Relaxed structures from a DFT study of these cases:
- a single Ni adatom on monolayer WSe2
- a 2-atom Ni cluster on monolayer WSe2
- a 3-atom Ni cluster on monolayer WSe2
- a 4-atom Ni cluster on monolayer WSe2
- a 5-atom Ni cluster on monolayer WSe2
- a 6-atom Ni cluster on monolayer WSe2

They can include metastable forms and reference structures, such as a clean host or a free molecule. Learned potentials proposed many of the starting structures, and made any amorphous part.

A slab (Ni6Se32W16, net moment 2 μB), relaxed in r2SCAN+rVV10:
54
Lattice="13.1976 0 0 6.5988 11.4295 0 0 0 21.8" pbc="T T F"
Se 14.823 6.658 1.926
Se 11.527 0.948 2.033
Se 1.659 0.952 1.965
Se 4.98 0.972 2.015
Se 3.313 3.773 1.971
Se 9.887 3.794 2.017
Se 13.182 3.788 1.975
Se 4.962 6.649 2.007
Se 8.246 6.647 2.003
Se 11.527 6.663 1.971
Se 6.607 9.522 1.983
Se 9.912 9.537 1.961
Se 13.185 9.552 1.979
Se 16.482 9.559 2.009
Se 8.266 0.97 2.062
Se 6.622 3.823 2.056
W 0.031 0.01 3.636
W 3.305 0.007 3.643
W 1.652 2.846 3.64
W 13.191 5.71 3.617
W 16.436 5.68 3.603
W 14.804 8.54 3.619
W 8.28 8.572 3.627
W 11.544 8.577 3.639
W 18.146 8.585 3.639
W 9.899 0.011 3.713
W 4.951 2.872 3.691
W 8.268 2.876 3.727
W 11.543 2.872 3.677
W 6.622 5.73 3.696
W 9.907 5.698 3.665
W 13.205 11.424 3.692
Se 4.934 0.948 5.336
Se 1.669 0.954 5.318
Se 3.273 3.815 5.318
Se 13.211 3.827 5.306
Se 14.812 6.642 5.292
Se 4.812 6.675 5.276
Se 11.566 6.667 5.3
Se 16.446 9.41 5.314
Se 6.624 9.501 5.329
Se 9.91 9.537 5.305
Se 13.189 9.499 5.321
Se 8.196 0.977 5.444
Se 11.65 0.985 5.406
Se 6.59 3.812 5.429
Se 9.924 3.827 5.373
Se 8.348 6.741 5.381
Ni 6.544 5.954 6.433
Ni 16.554 11.339 6.416
Ni 18.873 10.797 6.992
Ni 6.153 8.456 7.333
Ni 4.525 6.925 7.533
Ni 17.236 9.207 7.572

A slab (Ni6Se32W16, net moment 2 μB), relaxed in PBEsol:
54
Lattice="13.0828 0 0 6.5414 11.33 0 0 0 21.6103" pbc="T T F"
Se 1.646 0.943 1.925
Se 3.284 3.736 1.929
Se 13.069 3.748 1.933
Se 11.425 6.608 1.927
Se 14.692 6.604 1.88
Se 6.543 9.437 1.944
Se 9.831 9.459 1.919
Se 13.07 9.47 1.937
Se 11.42 0.937 2.001
Se 4.933 0.964 1.976
Se 8.196 0.961 2.023
Se 6.563 3.792 2.014
Se 9.803 3.759 1.973
Se 4.921 6.597 1.973
Se 8.176 6.587 1.961
Se 16.34 9.479 1.978
W 0.034 0.008 3.608
W 3.274 0.007 3.614
W 1.638 2.819 3.611
W 11.442 2.848 3.647
W 9.825 5.646 3.63
W 16.287 5.632 3.565
W 13.076 5.659 3.577
W 8.211 8.499 3.59
W 11.445 8.503 3.607
W 14.677 8.467 3.586
W 17.983 8.511 3.623
W 9.806 0.005 3.691
W 4.909 2.849 3.659
W 8.196 2.856 3.692
W 6.567 5.68 3.664
W 13.089 11.326 3.658
Se 4.767 6.61 5.245
Se 1.652 0.945 5.299
Se 4.891 0.94 5.311
Se 3.244 3.788 5.293
Se 9.837 3.795 5.348
Se 13.097 3.8 5.281
Se 11.472 6.606 5.273
Se 14.681 6.583 5.267
Se 16.294 9.316 5.321
Se 6.575 9.411 5.291
Se 13.078 9.417 5.297
Se 9.825 9.451 5.282
Se 8.114 0.978 5.412
Se 11.552 0.978 5.38
Se 6.533 3.776 5.406
Se 8.291 6.69 5.353
Ni 6.494 5.904 6.411
Ni 16.393 11.248 6.413
Ni 18.706 10.678 6.975
Ni 6.147 8.353 7.28
Ni 4.452 6.881 7.432
Ni 17.093 9.118 7.468

A slab (Ni6Se32W16, net moment 2 μB), relaxed in rev-vdW-DF2:
54
Lattice="13.2181 0 0 6.609 11.4472 0 0 0 21.8338" pbc="T T F"
Se 14.845 6.671 1.911
Se 9.929 9.556 1.949
Se 11.54 0.944 2.031
Se 1.663 0.95 1.954
Se 4.985 0.974 2.004
Se 3.317 3.779 1.959
Se 6.63 3.833 2.043
Se 9.904 3.799 1.996
Se 13.205 3.79 1.959
Se 4.968 6.668 2.008
Se 8.26 6.66 1.991
Se 11.546 6.677 1.954
Se 6.609 9.533 1.977
Se 13.207 9.567 1.966
Se 16.513 9.573 2.011
Se 8.281 0.969 2.052
W 0.036 0.007 3.645
W 1.654 2.848 3.645
W 13.211 5.717 3.616
W 16.453 5.691 3.607
W 8.296 8.588 3.631
W 11.563 8.591 3.643
W 14.829 8.553 3.624
W 3.309 0.007 3.651
W 9.907 0.004 3.73
W 4.959 2.878 3.695
W 8.282 2.885 3.726
W 11.56 2.88 3.678
W 6.635 5.74 3.703
W 9.928 5.704 3.663
W 18.17 8.6 3.669
W 13.224 11.442 3.695
Se 1.671 0.956 5.344
Se 3.276 3.823 5.338
Se 13.231 3.835 5.325
Se 4.82 6.675 5.298
Se 11.588 6.675 5.317
Se 14.829 6.652 5.314
Se 6.641 9.513 5.347
Se 13.211 9.514 5.342
Se 9.929 9.55 5.329
Se 4.943 0.951 5.357
Se 11.668 0.988 5.42
Se 6.603 3.817 5.448
Se 9.939 3.834 5.39
Se 8.378 6.753 5.396
Se 16.462 9.419 5.372
Se 8.201 0.988 5.456
Ni 6.567 5.975 6.49
Ni 16.565 11.369 6.492
Ni 18.9 10.8 7.083
Ni 6.225 8.461 7.401
Ni 4.519 6.968 7.528
Ni 17.277 9.229 7.58

A slab (Ni6Se32W16, net moment 4 μB), relaxed in PBEsol:
54
Lattice="13.0828 0 0 6.5414 11.33 0 0 0 21.6103" pbc="T T F"
Se 4.901 0.945 1.942
Se 8.162 0.954 1.924
Se 3.281 3.784 1.943
Se 9.793 3.794 1.944
Se 13.081 9.432 1.95
Se 16.357 9.41 1.939
Se 1.63 0.922 1.972
Se 11.471 0.921 1.985
Se 6.539 3.788 1.958
Se 13.094 3.787 1.959
Se 4.913 6.622 1.971
Se 8.172 6.626 1.97
Se 11.451 6.605 1.959
Se 14.709 6.603 1.958
Se 9.807 9.433 1.96
Se 6.546 9.458 1.997
W 6.541 0.002 3.609
W 1.655 2.827 3.613
W 4.905 2.832 3.623
W 8.172 2.83 3.624
W 11.43 2.861 3.601
W 6.545 5.669 3.642
W 9.811 5.675 3.632
W 13.08 5.672 3.647
W 16.351 5.666 3.627
W 11.447 8.493 3.63
W 14.72 8.491 3.627
W 9.829 11.317 3.628
W 16.305 11.297 3.593
W 8.185 8.506 3.655
W 17.98 8.509 3.651
W 6.571 11.322 3.677
Se 4.925 0.942 5.294
Se 8.166 0.934 5.292
Se 11.333 0.967 5.255
Se 13.09 3.747 5.288
Se 3.277 3.783 5.297
Se 6.539 3.77 5.302
Se 9.809 3.787 5.308
Se 4.897 6.604 5.31
Se 8.182 6.607 5.317
Se 11.445 6.615 5.315
Se 14.723 6.613 5.309
Se 9.828 9.444 5.318
Se 13.083 9.446 5.292
Se 16.335 9.447 5.309
Se 1.745 0.997 5.359
Se 6.543 9.381 5.397
Ni 13.082 0.086 6.405
Ni 12.677 3.066 7.405
Ni 11.236 1.306 7.465
Ni 10.393 3.467 7.485
Ni 13.256 1.121 8.55
Ni 11.575 2.531 9.294

A slab (Ni6Se32W16, net moment 4 μB), relaxed in rev-vdW-DF2:
54
Lattice="13.2181 0 0 6.609 11.4472 0 0 0 21.8338" pbc="T T F"
Se 1.644 0.937 2.003
Se 11.585 0.929 2.017
Se 4.955 0.955 1.971
Se 8.249 0.961 1.956
Se 3.311 3.822 1.974
Se 6.607 3.825 1.985
Se 9.895 3.833 1.971
Se 13.233 3.821 1.987
Se 4.961 6.691 1.999
Se 8.258 6.697 1.997
Se 11.568 6.68 1.986
Se 14.867 6.673 1.984
Se 9.91 9.526 1.991
Se 13.214 9.529 1.983
Se 16.526 9.514 1.971
Se 6.613 9.554 2.029
W 6.609 0.003 3.649
W 11.549 2.892 3.637
W 16.472 11.415 3.638
W 1.674 2.857 3.657
W 4.956 2.861 3.66
W 8.256 2.859 3.66
W 6.613 5.727 3.675
W 9.912 5.735 3.667
W 13.216 5.733 3.675
W 16.52 5.724 3.666
W 8.269 8.593 3.694
W 11.565 8.581 3.674
W 14.873 8.579 3.665
W 18.165 8.595 3.69
W 6.639 11.438 3.717
W 9.931 11.435 3.662
Se 8.246 0.948 5.34
Se 4.973 0.952 5.339
Se 11.457 0.981 5.302
Se 3.315 3.823 5.346
Se 6.606 3.811 5.347
Se 9.91 3.827 5.349
Se 13.222 3.794 5.33
Se 13.222 9.544 5.339
Se 1.763 1.001 5.404
Se 4.951 6.67 5.355
Se 8.266 6.672 5.362
Se 11.567 6.678 5.359
Se 14.871 6.679 5.354
Se 6.61 9.476 5.443
Se 9.927 9.546 5.365
Se 16.504 9.542 5.358
Ni 13.218 0.083 6.479
Ni 11.371 1.353 7.542
Ni 12.803 3.151 7.5
Ni 10.483 3.52 7.585
Ni 13.42 1.17 8.629
Ni 11.682 2.592 9.399
